Relaxed structures from a DFT study of one Ti atom on free-standing monolayer GaS with one S vacancy in the upper face

They can include metastable forms and reference structures, such as a clean host or a free molecule. Learned potentials proposed many of the starting structures, and made any amorphous part.

A slab (Ga32S31Ti), relaxed in r2SCAN+rVV10:
64
Lattice="14.3082 0 0 -7.1541 12.3913 0 0 0 19" pbc="T T F"
S -0.002 0.036 6.915
S -3.515 12.352 6.929
S 3.511 12.352 6.929
S 1.806 3.125 6.98
S 12.498 3.125 6.98
S -0.002 6.183 7.048
S -1.787 9.267 7.04
S 1.784 9.267 7.04
S -0.002 12.374 7.02
S 5.374 3.118 7.061
S 8.931 3.118 7.062
S 3.6 6.214 7.098
S 7.152 6.234 7.086
S 10.705 6.214 7.098
S 5.395 9.34 7.133
S 8.91 9.339 7.133
Ga 1.837 1.014 7.958
Ga 12.467 1.014 7.958
Ga 5.363 1.019 8.075
Ga 8.942 1.019 8.075
Ga -0.002 4.101 8.072
Ga 3.564 4.126 8.11
Ga 10.741 4.126 8.111
Ga 7.152 4.167 8.142
Ga -1.784 7.22 8.134
Ga 1.78 7.22 8.134
Ga -3.554 10.338 8.12
Ga -0.002 10.308 8.106
Ga 3.551 10.338 8.12
Ga 5.38 7.272 8.183
Ga 8.925 7.272 8.183
Ga 7.152 10.467 8.231
Ga 1.844 0.722 10.374
Ga 12.461 0.722 10.374
Ga 5.393 1.02 10.512
Ga 8.912 1.02 10.512
Ga -0.002 4.089 10.512
Ga -0.002 10.295 10.549
Ga 3.599 4.094 10.557
Ga 10.706 4.094 10.557
Ga 7.152 4.183 10.581
Ga -1.783 7.196 10.57
Ga 1.78 7.196 10.569
Ga 5.392 7.315 10.619
Ga 8.913 7.315 10.619
Ga -3.548 10.307 10.568
Ga 3.545 10.307 10.568
Ga 7.153 10.943 10.682
S 1.718 2.95 11.61
S 12.587 2.951 11.609
S 5.377 3.081 11.626
S 8.928 3.081 11.625
S -0.002 6.13 11.632
S 3.576 6.168 11.634
S 10.729 6.168 11.635
S -1.774 9.254 11.644
S 1.771 9.254 11.644
S -5.407 9.426 11.611
S 5.404 9.426 11.611
S -3.49 12.381 11.62
S -0.002 12.373 11.604
S 3.487 12.381 11.62
S 7.152 6.232 11.695
Ti -0.002 1.138 12.085

A slab (Ga32S31Ti), relaxed in r2SCAN+rVV10:
64
Lattice="14.3082 0 0 -7.1541 12.3913 0 0 0 19" pbc="T T F"
S -1.801 3.251 6.807
S 3.436 12.322 6.804
S 7.154 12.389 6.866
S 3.54 0.001 7.139
S 1.787 3.073 7.123
S 5.352 3.097 7.108
S 8.928 3.105 7.088
S -3.599 6.235 7.102
S 0.008 6.207 7.085
S 3.588 6.187 7.123
S 7.147 6.204 7.106
S -1.799 9.298 7.072
S 1.78 9.277 7.082
S 5.386 9.303 7.121
S 8.921 9.324 7.14
S -0.045 12.389 7.101
Ga 12.405 1.096 7.605
Ga 8.957 1.001 8.085
Ga -0.034 4.118 8.102
Ga 10.763 4.133 8.086
Ga 3.57 10.357 8.099
Ga 1.685 0.985 8.188
Ga 5.331 1.035 8.19
Ga 3.567 4.118 8.196
Ga 7.137 4.139 8.171
Ga -1.784 7.246 8.154
Ga 1.794 7.224 8.172
Ga 5.37 7.24 8.195
Ga 8.921 7.255 8.19
Ga -3.572 10.321 8.198
Ga -0.013 10.311 8.153
Ga 7.141 10.435 8.193
Ga 12.602 0.988 9.962
Ga 9.008 1.027 10.544
Ga 10.765 4.077 10.544
Ga 5.34 1.022 10.621
Ga 0.008 4.092 10.561
Ga 3.57 4.088 10.636
Ga 7.142 4.137 10.608
Ga -1.765 7.225 10.591
Ga 1.813 7.215 10.605
Ga 5.399 7.256 10.635
Ga 8.937 7.254 10.621
Ga -3.554 10.312 10.635
Ga 0.015 10.306 10.591
Ga 3.617 10.336 10.558
Ga 1.475 0.785 10.668
Ga 7.211 10.723 10.675
S 10.889 0.021 11.609
S 1.739 2.994 11.629
S 12.578 2.957 11.616
S 8.97 3.08 11.622
S -3.549 6.149 11.63
S 0.017 6.158 11.648
S 1.831 9.299 11.647
S 5.429 9.386 11.63
S 0.055 12.389 11.63
S 5.376 3.085 11.707
S 3.593 6.186 11.689
S 7.169 6.192 11.707
S -5.38 9.33 11.66
S -1.752 9.272 11.698
S -3.618 12.385 11.66
Ti 13.379 0.548 12.196

A slab (Ga32S31Ti), relaxed in r2SCAN+rVV10:
64
Lattice="14.3082 0 0 -7.1541 12.3913 0 0 0 19" pbc="T T F"
S 0.114 0.009 6.75
S 1.815 3.192 6.827
S -3.472 12.367 6.791
S 5.399 3.109 6.945
S -0.003 6.211 6.948
S -5.346 9.258 6.904
S 7.215 0.005 7.023
S -1.759 3.072 6.979
S 8.969 3.067 7.027
S 3.595 6.248 6.963
S 7.159 6.196 6.988
S 10.737 6.157 7.002
S -1.778 9.281 6.951
S 1.797 9.317 7.02
S 5.34 9.332 6.988
S 10.801 0.004 7.097
Ga 1.917 1.085 7.846
Ga 7.206 10.395 7.912
Ga 5.36 1.028 7.996
Ga 12.719 0.991 8.034
Ga 0.034 4.134 8.014
Ga 3.587 4.15 7.978
Ga -1.784 7.225 8.043
Ga 1.775 7.228 8.039
Ga 8.957 7.23 8.042
Ga 5.381 7.269 8.026
Ga -3.577 10.352 7.959
Ga 8.993 1.02 8.124
Ga 7.169 4.123 8.057
Ga 10.775 4.089 8.082
Ga -0.02 10.32 8.064
Ga 3.574 10.333 8.129
Ga 1.653 1.146 10.278
Ga 13.464 0.83 10.352
Ga 5.238 1.034 10.434
Ga 3.584 4.152 10.414
Ga -3.686 10.374 10.402
Ga 7.029 10.586 10.352
Ga 10.795 4.018 10.516
Ga -0.009 4.112 10.462
Ga 7.161 4.115 10.496
Ga -1.835 7.222 10.48
Ga 1.72 7.187 10.474
Ga 5.363 7.195 10.467
Ga 8.913 7.251 10.478
Ga -0.116 10.311 10.498
Ga 8.863 1.02 10.563
Ga 3.391 10.277 10.575
S 3.385 0.047 11.45
S 7.012 0 11.549
S 12.613 2.899 11.482
S 1.829 3.137 11.486
S 5.341 3.098 11.518
S 3.564 6.206 11.526
S 10.705 6.159 11.539
S -1.932 9.307 11.53
S 8.789 9.397 11.454
S 8.944 3.087 11.607
S -0.057 6.169 11.557
S 7.14 6.199 11.567
S 1.623 9.211 11.6
S 5.212 9.247 11.722
S 3.274 12.233 11.872
Ti 5.48 11.569 12.25

A slab (Ga32S31Ti, net moment 2 μB), relaxed in r2SCAN+rVV10:
64
Lattice="14.3082 0 0 -7.1541 12.3913 0 0 0 19" pbc="T T F"
S -5.214 9.151 6.877
S -6.849 12.215 6.935
S -3.378 12.333 6.879
S 5.36 3.111 7.15
S 1.756 3.177 7.087
S 3.549 6.212 7.127
S 7.141 6.195 7.15
S -1.717 9.253 7.146
S 5.281 9.283 7.085
S 7.246 0.018 7.211
S 10.763 6.109 7.211
S 0.002 6.162 7.229
S 1.819 9.31 7.229
S -1.78 3.096 7.313
S 8.963 3.087 7.27
S 3.583 12.387 7.313
Ti 12.819 0.86 7.872
Ga 2.093 1.065 8.039
Ga 7.28 10.045 8.038
Ga -3.563 10.318 8.069
Ga 5.377 1.012 8.175
Ga 7.123 4.149 8.249
Ga 3.552 4.157 8.201
Ga 5.331 7.238 8.2
Ga 8.967 7.23 8.174
Ga -1.78 7.214 8.266
Ga 1.789 7.229 8.263
Ga 0.017 10.327 8.266
Ga 8.94 1.059 8.393
Ga 0.033 4.114 8.363
Ga 10.708 4.121 8.393
Ga 3.609 10.307 8.362
Ga 13.816 0.284 10.124
Ga 1.762 1.113 10.44
Ga 7.072 10.31 10.437
Ga -3.669 10.38 10.536
Ga 5.232 1.042 10.614
Ga 3.507 4.175 10.643
Ga 5.293 7.268 10.643
Ga 8.868 7.341 10.613
Ga 7.075 4.177 10.68
Ga -1.841 7.267 10.696
Ga 1.746 7.254 10.699
Ga -0.058 10.354 10.696
Ga 8.823 1.068 10.833
Ga -0.082 4.133 10.81
Ga 10.642 4.218 10.833
Ga 3.536 10.398 10.809
Ga 12.306 1.16 11.608
S 3.433 0.021 11.653
S 1.764 3.077 11.716
S 5.282 3.112 11.699
S 7.101 6.263 11.698
S 5.372 9.327 11.715
S -1.897 9.357 11.691
S 8.853 9.41 11.653
S 6.981 0.029 11.766
S 8.828 3.165 11.836
S 3.535 6.221 11.757
S -0.046 6.253 11.789
S 10.621 6.333 11.766
S 1.717 9.307 11.789
S -1.918 3.398 12.123
S 3.255 12.355 12.121

A slab (Ga32S31Ti), relaxed in r2SCAN+rVV10:
64
Lattice="14.3082 0 0 -7.1541 12.3913 0 0 0 19" pbc="T T F"
Ti -0.047 2.059 6.531
S -5.306 9.238 7.573
S 5.284 9.231 7.595
S 3.607 0.025 7.713
S 5.371 3.087 7.745
S 3.528 6.168 7.714
S 7.158 6.166 7.711
S -1.787 9.31 7.745
S 1.776 9.305 7.747
S -7.065 12.359 7.707
S 7.205 0.028 7.799
S 10.82 0.007 7.839
S 8.986 3.082 7.776
S -3.553 6.168 7.752
S -0.026 6.181 7.796
S 1.714 3.103 7.859
S -1.729 3.03 8.015
Ga 7.174 4.118 8.82
Ga 3.655 4.165 8.849
Ga 5.345 7.211 8.75
Ga 8.948 7.24 8.771
Ga 1.772 7.253 8.836
Ga 7.148 10.002 8.776
Ga -3.612 10.331 8.773
Ga -0.001 10.336 8.843
Ga 3.598 10.285 8.848
Ga 5.378 1.017 8.852
Ga 9.007 1.025 8.907
Ga -1.806 7.264 8.856
Ga 1.876 0.959 9.011
Ga 10.645 4.189 8.954
Ga 12.613 0.849 9.107
Ga 0.011 4.242 9.091
Ga 5.334 7.198 11.192
Ga 8.89 7.322 11.219
Ga -3.71 10.419 11.222
Ga 6.899 10.418 11.196
Ga 5.297 1.04 11.296
Ga 9.102 1.025 11.348
Ga 3.539 4.131 11.295
Ga 7.186 4.108 11.257
Ga -1.839 7.316 11.298
Ga 1.755 7.283 11.279
Ga 3.591 10.335 11.304
Ga -0.035 10.372 11.276
Ga 13.308 0.382 11.392
Ga 10.804 4.146 11.406
Ga 1.4 1.153 11.47
Ga -0.066 4.219 11.531
S 8.787 9.41 12.241
S 7.169 0.042 12.324
S 3.41 0.072 12.305
S 5.36 3.121 12.32
S 3.549 6.208 12.294
S 7.139 6.197 12.26
S 10.666 6.3 12.329
S 5.305 9.168 12.336
S 1.754 9.342 12.339
S -1.891 9.406 12.301
S 3.805 12.382 12.325
S 8.96 3.107 12.375
S -0.037 6.359 12.415
S -1.789 3.14 12.452
S 1.801 3.222 12.469

A slab (Ga32S31Ti), relaxed in r2SCAN+rVV10:
64
Lattice="14.3082 0 0 -7.1541 12.3913 0 0 0 19" pbc="T T F"
Ti 5.254 11.296 6.452
S -1.782 3.135 7.81
S -5.33 9.281 7.808
S 5.311 9.28 7.847
S 7.004 12.305 7.834
S 3.537 12.353 7.847
S 7.112 0.008 7.892
S 5.328 3.078 7.883
S 8.931 3.104 7.859
S -3.564 6.204 7.863
S 0.017 6.195 7.881
S 3.561 6.157 7.893
S 7.152 6.184 7.858
S -1.781 9.31 7.879
S 1.793 9.298 7.878
S 1.75 3.045 7.955
S -3.642 12.386 7.953
Ga 7.12 4.112 8.942
Ga 10.749 4.137 8.928
Ga -1.77 7.24 8.95
Ga 8.956 7.242 8.928
Ga 5.314 1.032 9.008
Ga 8.852 1.077 8.967
Ga 12.458 1.134 9.041
Ga -0.028 4.139 9.004
Ga 3.549 4.088 9.008
Ga 5.359 7.129 8.966
Ga 1.785 7.225 8.971
Ga 7.211 10.223 9.041
Ga -3.584 10.298 9.003
Ga -0.006 10.326 8.971
Ga 3.526 10.298 9.033
Ga 1.729 0.998 9.094
Ga 1.054 0.611 11.444
Ga 5.269 1.007 11.449
Ga 9.032 1.036 11.415
Ga 3.505 4.062 11.448
Ga 7.114 4.108 11.38
Ga 10.752 4.148 11.367
Ga 8.966 7.24 11.366
Ga -1.747 7.254 11.39
Ga 1.831 7.27 11.409
Ga 5.412 7.304 11.414
Ga 0.055 10.345 11.409
Ga 12.861 1.185 11.498
Ga 0.015 4.155 11.457
Ga -3.549 10.33 11.455
Ga 3.694 10.395 11.461
Ga 7.452 10.549 11.498
S 7.189 0.024 12.44
S 10.909 0.088 12.427
S 1.718 2.99 12.43
S 8.945 3.117 12.421
S -3.555 6.211 12.418
S 3.615 6.216 12.438
S 7.171 6.191 12.421
S 5.529 9.404 12.426
S -3.71 12.388 12.428
S 5.346 3.088 12.489
S -1.818 3.231 12.549
S 0.045 6.254 12.474
S -5.267 9.205 12.545
S -1.717 9.307 12.476
S 1.877 9.346 12.472

A slab (Ga32S31Ti, net moment 2 μB), relaxed in r2SCAN+rVV10:
64
Lattice="14.3082 0 0 -7.1541 12.3913 0 0 0 19" pbc="T T F"
S 0.004 0.004 6.599
S 7.173 0.02 6.748
S 10.767 0.033 6.724
S -1.775 3.142 6.676
S 5.362 3.097 6.734
S 8.942 3.107 6.724
S -3.548 6.214 6.7
S 0.038 6.236 6.692
S 3.602 6.204 6.748
S 7.161 6.192 6.723
S -5.322 9.286 6.677
S -1.735 9.308 6.692
S 1.832 9.32 6.715
S 5.411 9.309 6.724
S 3.568 0.005 6.772
S 1.787 3.088 6.773
Ga 5.365 1.031 7.801
Ga 8.982 1.046 7.803
Ga 12.59 1.071 7.766
Ga 3.574 4.132 7.8
Ga 7.153 4.131 7.801
Ga 10.745 4.148 7.768
Ga -0.005 4.179 7.766
Ga -1.756 7.248 7.774
Ga 8.963 7.233 7.768
Ga 1.814 7.259 7.796
Ga 5.395 7.256 7.803
Ga -3.539 10.3 7.766
Ga 0.038 10.335 7.796
Ga 3.624 10.354 7.777
Ga 7.221 10.37 7.766
Ga 1.72 0.994 7.854
Ga 5.354 1.044 10.236
Ga 9.015 1.06 10.246
Ga 12.86 1.105 10.235
Ga 3.579 4.116 10.236
Ga 7.138 4.122 10.243
Ga -0.07 4.216 10.202
Ga 10.722 4.16 10.201
Ga -1.754 7.25 10.222
Ga 8.962 7.208 10.201
Ga 1.832 7.273 10.236
Ga 5.424 7.278 10.246
Ga -3.539 10.225 10.202
Ga 0.059 10.343 10.237
Ga 3.675 10.383 10.205
Ga 7.383 10.586 10.236
Ti 1.335 0.769 10.493
S 10.924 0.072 11.229
S 1.688 3.016 11.178
S 5.522 9.424 11.229
S -3.697 12.346 11.182
S 7.18 0.02 11.307
S 5.338 3.083 11.343
S 8.947 3.12 11.308
S -1.817 3.187 11.289
S -3.548 6.214 11.282
S 0.038 6.248 11.317
S 3.605 6.209 11.307
S 7.175 6.19 11.308
S -5.305 9.227 11.288
S -1.725 9.302 11.317
S 1.882 9.348 11.3
Ga 6.859 12.226 12.401

A slab (Ga32S31Ti, net moment 2 μB), relaxed in r2SCAN+rVV10:
64
Lattice="14.3082 0 0 -7.1541 12.3913 0 0 0 19" pbc="T T F"
S -0.002 0.002 6.969
S -1.81 3.18 7.266
S 1.807 3.179 7.267
S -5.308 9.236 7.266
S 5.304 9.237 7.267
S -3.499 12.369 7.267
S 3.496 12.369 7.267
S 7.152 0.006 7.381
S 5.365 3.099 7.379
S 8.94 3.099 7.379
S -0.002 6.19 7.39
S 3.58 6.194 7.381
S 7.153 6.195 7.379
S 10.725 6.194 7.381
S -1.796 9.298 7.39
S 1.793 9.298 7.391
Ga 1.844 1.067 8.172
Ga 12.46 1.067 8.172
Ga 7.153 10.26 8.172
Ga 5.363 1.03 8.445
Ga 8.942 1.03 8.445
Ga -0.002 4.103 8.439
Ga 3.572 4.132 8.445
Ga 7.152 4.131 8.449
Ga 10.733 4.132 8.445
Ga 1.789 7.228 8.45
Ga 5.361 7.232 8.445
Ga 8.943 7.232 8.446
Ga -3.603 10.341 8.439
Ga -0.002 10.329 8.45
Ga 3.6 10.341 8.44
Ga -1.792 7.228 8.45
Ti 14.306 0.001 9.576
Ga 5.343 1.033 10.888
Ga 8.962 1.033 10.888
Ga -0.002 4.083 10.905
Ga 3.565 4.114 10.888
Ga 7.152 4.131 10.881
Ga 10.741 4.113 10.888
Ga -1.792 7.228 10.879
Ga 1.788 7.228 10.878
Ga 5.374 7.247 10.888
Ga 8.931 7.248 10.888
Ga -0.002 10.329 10.879
Ga -3.621 10.351 10.904
Ga 3.616 10.35 10.906
Ga 12.66 0.949 11.16
Ga 1.644 0.951 11.159
Ga 7.151 10.492 11.159
S 7.152 0.009 11.935
S -0.002 6.185 11.932
S 3.583 6.192 11.935
S 10.722 6.192 11.935
S -1.801 9.3 11.932
S 1.796 9.299 11.932
S -1.802 3.126 12.029
S 1.799 3.127 12.028
S 5.365 3.099 11.951
S 8.94 3.099 11.951
S 7.152 6.195 11.952
S -5.349 9.27 12.029
S 5.344 9.269 12.03
S -3.548 12.388 12.029
S 3.544 12.387 12.031

A slab (Ga32S31Ti), relaxed in r2SCAN+rVV10:
64
Lattice="14.3082 0 0 -7.1541 12.3913 0 0 0 19" pbc="T T F"
S -3.913 12.151 6.034
S 8.692 9.098 7.424
Ga -3.834 10.516 7.643
S 7.148 12.382 7.561
S -1.838 9.33 7.684
S 10.677 0.024 7.836
Ti 2.275 0.737 7.778
S 1.833 3.102 7.849
S 12.497 3.104 7.753
S -0.047 6.232 7.803
S 3.537 6.217 7.835
S 10.69 6.172 7.818
S 5.28 9.301 7.806
S 8.884 3.09 7.875
S 7.084 6.134 7.881
S 1.675 9.355 7.85
S 6.957 0.087 8.033
S 5.304 3.019 7.99
Ga 7.172 10.356 8.723
Ga 12.583 1.017 8.769
Ga -0.034 4.133 8.832
Ga -1.866 7.289 8.847
Ga 8.896 7.255 8.83
Ga 10.711 4.102 8.891
Ga 1.74 7.269 8.885
Ga 5.317 7.256 8.907
Ga 3.511 10.343 8.89
Ga 8.88 1.039 8.968
Ga 7.109 4.097 8.999
Ga 3.569 4.18 8.966
Ga -0.136 10.374 8.95
Ga 5.146 1.047 9.242
Ga -3.954 11.836 9.717
Ga 12.686 0.923 11.219
Ga 7.222 10.705 11.198
Ga 0.006 4.109 11.256
Ga 10.754 4.107 11.328
Ga -1.802 7.284 11.294
Ga 1.783 7.26 11.321
Ga 5.379 7.322 11.338
Ga 8.94 7.388 11.278
Ga 3.581 10.352 11.317
Ga 1.824 0.756 11.425
Ga 8.978 1.059 11.402
Ga 3.605 4.165 11.404
Ga 7.162 4.187 11.433
Ga -0.023 10.359 11.4
Ga 5.373 1.141 11.699
Ga -3.496 10.568 11.712
S -1.718 2.999 12.329
S 1.76 2.969 12.256
S -3.593 6.237 12.323
S -0.02 6.182 12.337
S 5.467 9.452 12.296
S 10.86 0.03 12.369
S 3.568 6.267 12.428
S 7.196 6.316 12.387
S 1.798 9.317 12.412
S -5.424 9.466 12.379
S 8.979 3.135 12.466
S -1.764 9.283 12.512
S 7.243 0 12.556
S 5.384 3.282 12.63
S 3.604 0.165 12.966

A slab (Ga32S31Ti), relaxed in r2SCAN+rVV10:
64
Lattice="14.3082 0 0 -7.1541 12.3913 0 0 0 19" pbc="T T F"
S 14.045 0.091 6.978
S -1.853 3.24 7.125
S -1.567 9.19 7.124
S 3.411 12.366 7.063
S -3.589 6.294 7.249
S -0.046 12.362 7.244
S 1.747 3.032 7.311
S 5.337 3.08 7.262
S 8.889 3.13 7.265
S 3.606 6.135 7.34
S 0.055 6.153 7.262
S 7.156 6.232 7.264
S 1.865 9.248 7.251
S 5.405 9.301 7.304
S -5.283 9.438 7.569
S -3.639 12.329 7.607
Ga 12.273 1.142 8.138
Ga 1.376 1.017 8.346
Ga 8.908 1.027 8.29
Ga 7.104 4.154 8.345
Ga 10.694 4.199 8.287
Ga -1.719 7.174 8.327
Ga -3.157 10.144 8.338
Ga 0.114 10.309 8.325
Ga 3.59 10.391 8.288
Ga 7.013 10.582 8.346
Ga 5.407 1.056 8.402
Ga 3.553 4.044 8.402
Ga -0.057 4.094 8.353
Ga 1.82 7.198 8.363
Ga 5.385 7.23 8.385
Ga 8.926 7.244 8.379
Ti -5.032 11.204 9.648
Ga 12.536 1.266 10.561
Ga 0.632 0.899 10.749
Ga 9.014 1.038 10.737
Ga 10.672 4.222 10.726
Ga 3.676 10.419 10.729
Ga 5.442 0.994 10.806
Ga 3.494 3.947 10.839
Ga -0.024 4.073 10.799
Ga 7.085 4.135 10.793
Ga -1.691 7.156 10.788
Ga 1.853 7.196 10.793
Ga 5.407 7.237 10.819
Ga 8.931 7.239 10.785
Ga 0.166 10.303 10.789
Ga -3.13 10.136 10.973
Ga 7.134 10.823 11.052
S -3.565 12.267 11.569
S -5.267 9.391 11.663
S 10.868 0.086 11.775
S 1.645 2.833 11.815
S 8.916 3.119 11.788
S 12.393 3.211 11.829
S 3.602 6.112 11.841
S 1.957 9.292 11.831
S 5.459 9.397 11.818
S 5.346 3.042 11.914
S 0.078 6.14 11.867
S 7.17 6.204 11.903
S -3.564 6.27 11.851
S 0.105 12.358 11.86
S -1.464 9.133 12.022

A slab (Ga32S31Ti, net moment 2 μB), relaxed in r2SCAN+rVV10:
64
Lattice="14.3082 0 0 -7.1541 12.3913 0 0 0 19" pbc="T T F"
S -1.814 3.17 7.039
S 1.81 3.17 7.038
S -3.538 12.345 7.093
S 3.534 12.345 7.093
S -0.002 12.364 7.134
S -0.002 0.108 7.192
S 5.372 3.089 7.168
S 8.933 3.089 7.167
S -0.002 6.202 7.17
S 3.617 6.229 7.223
S 7.152 6.212 7.25
S 10.688 6.229 7.222
S -1.801 9.278 7.189
S 1.797 9.278 7.189
S 5.399 9.329 7.258
S 8.905 9.329 7.258
Ga 5.366 0.998 8.209
Ga 8.938 0.998 8.209
Ga 1.901 1.129 8.161
Ga 12.404 1.129 8.162
Ga -0.001 4.102 8.175
Ga 3.568 4.122 8.218
Ga 10.736 4.123 8.218
Ga -0.002 10.315 8.237
Ga 7.152 4.108 8.258
Ga -1.788 7.22 8.258
Ga 1.784 7.221 8.257
Ga 5.385 7.267 8.314
Ga 8.92 7.267 8.314
Ga -3.58 10.332 8.264
Ga 3.576 10.332 8.264
Ga 7.152 10.515 8.359
Ga 1.916 0.967 10.587
Ga 12.389 0.966 10.588
Ga -0.002 4.021 10.627
Ga 5.383 0.978 10.651
Ga 8.922 0.978 10.65
Ga 3.538 4.036 10.654
Ga 10.766 4.036 10.654
Ga 7.152 4.064 10.69
Ga -1.77 7.178 10.689
Ga 1.767 7.179 10.689
Ga -3.546 10.313 10.714
Ga -0.002 10.291 10.674
Ga 3.543 10.314 10.715
Ga 5.325 7.118 10.777
Ga 8.98 7.118 10.777
Ti 7.152 9.486 10.798
Ga 7.153 11.919 10.803
S 1.771 3 11.73
S 5.351 3.041 11.73
S 8.954 3.04 11.731
S 12.533 3 11.729
S -0.002 6.094 11.729
S -0.002 12.348 11.749
S 3.531 6.09 11.767
S 7.152 6.108 11.831
S 10.774 6.09 11.767
S -1.759 9.242 11.766
S 1.755 9.242 11.766
S -3.517 12.365 11.782
S 3.513 12.365 11.782
S -5.192 9.165 11.962
S 5.188 9.165 11.962

A slab (Ga32S31Ti, net moment 2 μB), relaxed in r2SCAN+rVV10:
64
Lattice="14.3082 0 0 -7.1541 12.3913 0 0 0 19" pbc="T T F"
S 6.987 12.295 6.78
S 5.265 9.164 7.312
S 3.414 12.37 7.314
S 12.449 3.195 7.394
S -0.027 6.209 7.447
S 8.99 9.187 7.392
S -1.792 9.265 7.448
S 8.845 3.087 7.456
S 3.49 6.091 7.521
S 7.095 6.118 7.457
S 10.703 6.181 7.494
S 1.723 9.257 7.465
S -0.134 12.37 7.519
S 5.234 3.024 7.572
Ga 12.494 0.967 8.08
S 1.618 2.888 8.143
Ga 7.083 10.337 8.081
S -3.842 12.35 8.143
Ga 3.55 10.311 8.424
Ga 8.865 1.02 8.513
Ga 10.649 4.105 8.532
Ga -1.8 7.222 8.544
Ga 5.315 7.17 8.514
Ga 8.878 7.174 8.532
Ga 7.068 4.082 8.58
Ga -0.174 4.236 8.646
Ga 1.741 7.206 8.575
Ga -3.574 10.124 8.646
Ga -0.044 10.299 8.576
Ga 5.321 1.014 8.727
Ga 3.536 4.101 8.728
Ti 0.539 0.312 9.051
Ga 1.205 2.114 10.486
Ga -4.72 12.38 10.485
Ga 12.96 0.983 10.669
Ga 7.33 10.735 10.67
Ga 3.695 10.395 10.838
Ga 9.06 1.048 10.941
Ga 5.437 7.326 10.941
Ga 7.131 4.119 11.029
Ga 10.716 4.105 10.968
Ga -1.754 7.249 11
Ga 8.911 7.232 10.968
Ga 1.821 7.281 11.024
Ga 0.061 10.331 11.025
Ga 5.526 1.04 11.147
Ga 3.661 4.267 11.148
Ga -0.19 4.398 11.106
Ga -3.443 10.029 11.106
S 11.003 0.094 11.784
S 5.581 9.484 11.787
S 12.495 3.026 11.989
S -3.574 6.2 12.014
S 8.866 9.311 11.992
S 1.93 9.377 12.008
S 8.945 3.088 12.059
S 7.146 6.204 12.058
S 3.662 6.368 12.123
S 0.191 12.381 12.125
S 5.385 3.111 12.22
S 1.738 3.426 12.181
S 0.004 6.365 12.209
S -1.64 9.214 12.207
S -3.318 12.185 12.18

A slab (Ga32S31Ti, net moment 2 μB), relaxed in r2SCAN+rVV10:
64
Lattice="14.3082 0 0 -7.1541 12.3913 0 0 0 19" pbc="T T F"
S 6.993 12.299 7.016
S 1.775 3.291 7.225
S -3.417 12.285 7.226
S 8.926 3.089 7.348
S -0.033 6.223 7.32
S 3.576 6.223 7.337
S 7.136 6.189 7.347
S -1.782 9.254 7.317
S 1.767 9.282 7.333
S 5.343 9.273 7.318
S 0.023 12.38 7.335
S 3.545 12.383 7.313
S 5.36 3.098 7.351
S 12.494 3.092 7.356
S 10.706 6.184 7.381
S 8.923 9.275 7.353
Ti 1.747 1.01 7.79
Ga 5.413 1.033 8.415
Ga 8.96 1.018 8.422
Ga 12.564 0.971 8.39
Ga 7.158 4.135 8.429
Ga 10.706 4.108 8.44
Ga -0.079 4.18 8.412
Ga 3.596 4.172 8.416
Ga -1.805 7.221 8.423
Ga 1.769 7.228 8.408
Ga 8.908 7.22 8.44
Ga 5.36 7.251 8.424
Ga -3.575 10.234 8.41
Ga -0.011 10.312 8.407
Ga 3.568 10.322 8.399
Ga 7.128 10.399 8.392
Ga 1.069 2.032 9.969
Ga -4.861 12.299 9.967
Ga 12.825 0.691 10.827
Ga 3.563 10.321 10.843
Ga 7.006 10.759 10.83
Ga 5.384 1.007 10.851
Ga 8.988 1.014 10.858
Ga 7.151 4.13 10.869
Ga 10.733 4.059 10.877
Ga -0.111 4.243 10.926
Ga 3.561 4.16 10.853
Ga -1.818 7.213 10.862
Ga 1.776 7.235 10.851
Ga 5.371 7.276 10.86
Ga 8.879 7.268 10.879
Ga -3.539 10.172 10.924
Ga -0.003 10.315 10.851
S 12.554 2.942 11.863
S 1.731 3.126 11.868
S 5.335 3.082 11.905
S 8.925 3.075 11.95
S 3.567 6.219 11.928
S 10.701 6.18 11.916
S 1.772 9.287 11.927
S 5.375 9.346 11.892
S 8.822 9.403 11.867
S -3.579 12.328 11.864
S 0.015 12.374 11.926
S 3.63 12.378 11.891
S 7.125 6.193 11.952
S -0.031 6.252 11.984
S -1.757 9.241 11.984

A slab (Ga32S31Ti, net moment 2 μB), relaxed in r2SCAN+rVV10:
64
Lattice="14.3082 0 0 -7.1541 12.3913 0 0 0 19" pbc="T T F"
S 5.216 9.147 6.881
S 6.849 12.211 6.946
S 3.379 12.329 6.881
S -1.757 3.175 7.086
S -3.548 6.208 7.128
S 1.719 9.249 7.149
S -5.28 9.276 7.086
S 7.061 0.013 7.211
S 8.948 3.107 7.151
S 3.545 6.103 7.211
S -0.001 6.158 7.231
S 7.168 6.19 7.151
S -1.819 9.306 7.231
S 1.778 3.087 7.323
S 5.345 3.082 7.27
S -3.588 12.382 7.323
Ti 1.486 0.854 7.886
Ga 12.211 1.066 8.043
Ga 7.032 10.036 8.043
Ga 3.565 10.315 8.07
Ga 8.93 1.008 8.176
Ga 7.185 4.144 8.25
Ga 10.756 4.153 8.202
Ga 5.341 7.224 8.176
Ga 8.978 7.233 8.202
Ga -1.788 7.225 8.265
Ga 1.782 7.21 8.268
Ga -0.016 10.324 8.268
Ga 5.368 1.055 8.395
Ga -0.037 4.111 8.366
Ga 3.601 4.116 8.395
Ga -3.609 10.298 8.365
Ga 0.487 0.277 10.139
Ga 12.545 1.112 10.442
Ga 7.239 10.302 10.442
Ga 3.671 10.377 10.538
Ga 9.076 1.038 10.615
Ga 10.802 4.171 10.645
Ga 5.44 7.336 10.615
Ga 9.016 7.263 10.645
Ga 7.233 4.172 10.681
Ga -1.745 7.249 10.702
Ga 1.842 7.262 10.698
Ga 0.059 10.35 10.698
Ga 5.486 1.064 10.834
Ga 0.08 4.129 10.812
Ga 3.668 4.214 10.834
Ga -3.535 10.39 10.812
Ga 1.998 1.15 11.62
S 10.875 0.017 11.655
S -1.765 3.075 11.721
S 9.027 3.107 11.699
S 7.208 6.258 11.699
S -5.37 9.319 11.721
S 1.899 9.353 11.692
S 5.455 9.404 11.655
S 7.328 0.025 11.768
S 5.481 3.16 11.838
S -3.534 6.217 11.758
S 0.048 6.249 11.792
S 3.688 6.328 11.768
S -1.715 9.302 11.792
S 1.918 3.392 12.119
S -3.254 12.351 12.119
